Relaxed structures: monolayer BiOCl on Y(0001)

The learned potential PET-MAD placed the sheet on the contact. DFT then relaxed the sheet and the contact's outer planes.

The sheet on a slab of the contact (Bi24Cl24O24Y75), relaxed in r2SCAN+rVV10:
147
Lattice="7.7029 7.7029 0 -15.4059 7.7029 0 0 0 34.0057" pbc="T T F"
Y 0 0 6.933
Y 2.568 2.568 6.933
Y -1.027 3.595 6.933
Y -4.622 4.622 6.933
Y 5.135 5.135 6.933
Y -8.217 5.649 6.933
Y 1.541 6.162 6.933
Y -11.811 6.676 6.933
Y -2.054 7.189 6.933
Y -5.649 8.216 6.933
Y 4.108 8.73 6.933
Y -9.244 9.243 6.933
Y 0.514 9.757 6.933
Y -3.081 10.784 6.933
Y -6.676 11.811 6.933
Y -1.541 1.541 9.694
Y -5.135 2.568 9.694
Y 1.027 4.108 9.694
Y -2.568 5.135 9.694
Y -6.162 6.162 9.694
Y 3.595 6.676 9.694
Y -9.757 7.189 9.694
Y 0 7.703 9.694
Y -13.352 8.216 9.694
Y -3.595 8.73 9.694
Y -7.189 9.757 9.694
Y -10.784 10.784 9.694
Y -1.027 11.298 9.694
Y -4.622 12.325 9.694
Y -8.217 13.352 9.694
Y 0 0 12.534
Y 2.568 2.568 12.534
Y -1.027 3.595 12.534
Y -4.622 4.622 12.534
Y 5.135 5.135 12.534
Y -8.217 5.649 12.534
Y 1.541 6.162 12.534
Y -11.811 6.676 12.534
Y -2.054 7.189 12.534
Y -5.649 8.216 12.534
Y 4.108 8.73 12.534
Y -9.244 9.243 12.534
Y 0.514 9.757 12.534
Y -3.081 10.784 12.534
Y -6.676 11.811 12.534
Y -1.541 1.541 15.361
Y -5.135 2.568 15.361
Y 1.027 4.108 15.361
Y -2.568 5.135 15.361
Y -6.162 6.162 15.361
Y 3.595 6.676 15.361
Y -9.757 7.189 15.361
Y 0 7.703 15.361
Y -13.352 8.216 15.361
Y -3.595 8.73 15.361
Y -7.189 9.757 15.361
Y -10.784 10.784 15.361
Y -1.027 11.298 15.361
Y -4.622 12.325 15.361
Y -8.217 13.352 15.361
Y -1.063 3.679 18.114
Y -4.644 4.671 18.14
Y -11.95 6.583 18.086
Y -2.094 7.244 18.092
Y 4.072 8.807 18.148
Y 0.48 9.808 18.11
Y -3.128 10.784 18.09
Y -0.064 0.035 18.158
Y -8.252 5.718 18.226
Y -9.372 9.138 18.224
Y 2.546 2.649 18.254
Y 5.034 5.243 18.254
Y 1.56 6.194 18.254
Y -5.733 8.258 18.306
Y -7.002 11.736 18.547
Cl -11.629 8.52 19.832
Cl 0.351 2.146 19.89
Cl -0.653 5.799 19.947
Cl -1.614 9.321 19.934
Cl -2.626 12.775 19.883
Cl -3.116 3.174 19.969
Cl -6.667 4.075 19.969
Cl -4.064 6.729 19.963
Cl 5.631 7.478 19.976
Cl 1.961 8.396 19.969
Cl -5.033 10.451 20.028
Cl -6.255 13.912 20.031
Bi -7.84 7.968 20.615
Bi 3.106 4.7 20.716
Bi -9.457 11.329 20.89
Bi -3.607 4.971 22.829
Bi -7.611 5.392 22.841
Bi 0.104 8.959 22.825
Bi 0.427 4.948 22.941
Bi 4.044 8.737 22.899
Bi -3.818 8.917 22.866
Bi 0.343 1.037 23.047
Bi -11.149 9.173 23.01
Bi -3.827 12.96 22.998
O -5.564 5.008 23.79
O -3.586 6.892 23.841
O 0.133 7.017 23.836
O 2.021 8.991 23.843
O -3.686 10.894 23.826
O -1.713 1.148 23.912
O -3.656 3.037 23.899
O -1.69 4.951 23.932
O -1.836 8.913 23.89
O 0.069 10.875 23.894
O 0.218 3.01 24.018
O -9.548 5.15 23.96
O -11.329 7.112 24.133
O 3.961 7.144 24.229
O -5.404 8.866 24.198
O -13.197 8.959 24.151
O -9.433 8.986 24.209
O -7.423 10.863 24.201
O -9.43 12.852 24.212
O 1.968 5.052 24.332
O -7.506 6.898 24.269
O -11.326 10.855 24.256
O -5.422 12.878 24.331
O -7.417 14.847 24.374
Bi -5.657 3.15 25.216
Bi -1.747 6.952 25.253
Bi -5.747 10.889 25.327
Bi -1.819 10.951 25.283
Bi -9.217 11.053 25.267
Bi -1.663 3.035 25.361
Bi 5.996 6.813 25.362
Bi 2.193 6.916 25.428
Bi -5.655 7.093 25.392
Bi -9.44 7.231 25.435
Bi 2.343 3.125 25.491
Bi -13.283 6.981 25.566
Cl -3.634 4.987 26.509
Cl 0.092 8.974 26.511
Cl -7.505 4.85 26.674
Cl -0.068 5.08 26.727
Cl -3.457 8.768 26.69
Cl 3.868 9.132 26.704
Cl -3.437 12.737 26.811
Cl 0.113 1.428 26.856
Cl 3.781 5.28 26.945
Cl -7.279 8.684 26.911
Cl -11.341 8.929 26.955
Cl -7.346 12.903 26.988
